Relaxed crystal structures

K5Sb4 (C2/m), relaxed in r2SCAN+rVV10:
{"group": "C2/m", "cell": {"a": 12.278, "b": 5.447, "c": 11.273, "beta": 112.11}, "sites": [["K", "2a", 0, 0, 0], ["K", "4i", 0.1002, 0, 0.3921], ["K", "4i", 0.2472, 0, 0.8343], ["Sb", "4i", 0.3932, 0, 0.391], ["Sb", "4i", 0.4546, 0, 0.176]]}

Na5Sb4 (I4/mmm), relaxed in r2SCAN+rVV10:
{"group": "I4/mmm", "cell": {"a": 3.284, "c": 44.21}, "sites": [["Na", "2a", 0, 0, 0], ["Na", "4e", 0, 0, 0.1076], ["Na", "4e", 0, 0, 0.2127], ["Sb", "4e", 0, 0, 0.4461], ["Sb", "4e", 0, 0, 0.3386]]}

Li5Sb4 (I4/mmm), relaxed in r2SCAN+rVV10:
{"group": "I4/mmm", "cell": {"a": 3.293, "c": 34.284}, "sites": [["Li", "2a", 0, 0, 0], ["Li", "4e", 0, 0, 0.1206], ["Li", "4e", 0, 0, 0.2289], ["Sb", "4e", 0, 0, 0.439], ["Sb", "4e", 0, 0, 0.3166]]}

LiSb (P4/mmm), relaxed in r2SCAN+rVV10:
{"group": "P4/mmm", "cell": {"a": 3.15, "c": 4.297}, "sites": [["Sb", "1a", 0, 0, 0], ["Li", "1d", 0.5, 0.5, 0.5]]}

Li5Sb4 (Immm), relaxed in r2SCAN+rVV10:
{"group": "Immm", "cell": {"a": 3.147, "b": 4.317, "c": 27.369}, "sites": [["Li", "2a", 0, 0, 0], ["Li", "4i", 0, 0, 0.1128], ["Li", "4i", 0, 0, 0.2186], ["Sb", "4i", 0, 0, 0.4444], ["Sb", "4i", 0, 0, 0.3245]]}

NaLi4Sb4 (Immm), relaxed in r2SCAN+rVV10:
{"group": "Immm", "cell": {"a": 3.184, "b": 4.441, "c": 27.367}, "sites": [["Na", "2a", 0, 0, 0], ["Li", "4i", 0, 0, 0.1136], ["Li", "4i", 0, 0, 0.2174], ["Sb", "4i", 0, 0, 0.4364], ["Sb", "4i", 0, 0, 0.3234]]}

KLi4Sb4 (Immm), relaxed in r2SCAN+rVV10:
{"group": "Immm", "cell": {"a": 3.235, "b": 4.455, "c": 29.017}, "sites": [["K", "2a", 0, 0, 0], ["Li", "4i", 0, 0, 0.1188], ["Li", "4i", 0, 0, 0.2173], ["Sb", "4i", 0, 0, 0.4204], ["Sb", "4i", 0, 0, 0.3183]]}

Li5Sb4 (C2/m), relaxed in r2SCAN+rVV10:
{"group": "C2/m", "cell": {"a": 14.836, "b": 3.08, "c": 9.081, "beta": 110.3}, "sites": [["Li", "2a", 0, 0, 0], ["Li", "4i", 0.1962, 0, 0.0983], ["Li", "4i", 0.1518, 0, 0.5833], ["Sb", "4i", 0.6243, 0, 0.3043], ["Sb", "4i", 0.5984, 0, 0.8102]]}

KNa4Sb4 (Immm), relaxed in r2SCAN+rVV10:
{"group": "Immm", "cell": {"a": 3.347, "b": 4.917, "c": 29.749}, "sites": [["K", "2a", 0, 0, 0], ["Na", "4i", 0, 0, 0.1142], ["Na", "4i", 0, 0, 0.2175], ["Sb", "4i", 0, 0, 0.4308], ["Sb", "4i", 0, 0, 0.328]]}

KLi4Sb4 (Immm), relaxed in PBEsol:
{"group": "Immm", "cell": {"a": 3.204, "b": 4.409, "c": 29.144}, "sites": [["K", "2a", 0, 0, 0], ["Li", "4i", 0, 0, 0.1204], ["Li", "4i", 0, 0, 0.2183], ["Sb", "4i", 0, 0, 0.4205], ["Sb", "4i", 0, 0, 0.3186]]}

RbLi4Sb4 (Immm), relaxed in r2SCAN+rVV10:
{"group": "Immm", "cell": {"a": 3.251, "b": 4.47, "c": 29.736}, "sites": [["Rb", "2a", 0, 0, 0], ["Li", "4i", 0, 0, 0.1209], ["Li", "4i", 0, 0, 0.2176], ["Sb", "4i", 0, 0, 0.4158], ["Sb", "4i", 0, 0, 0.3164]]}
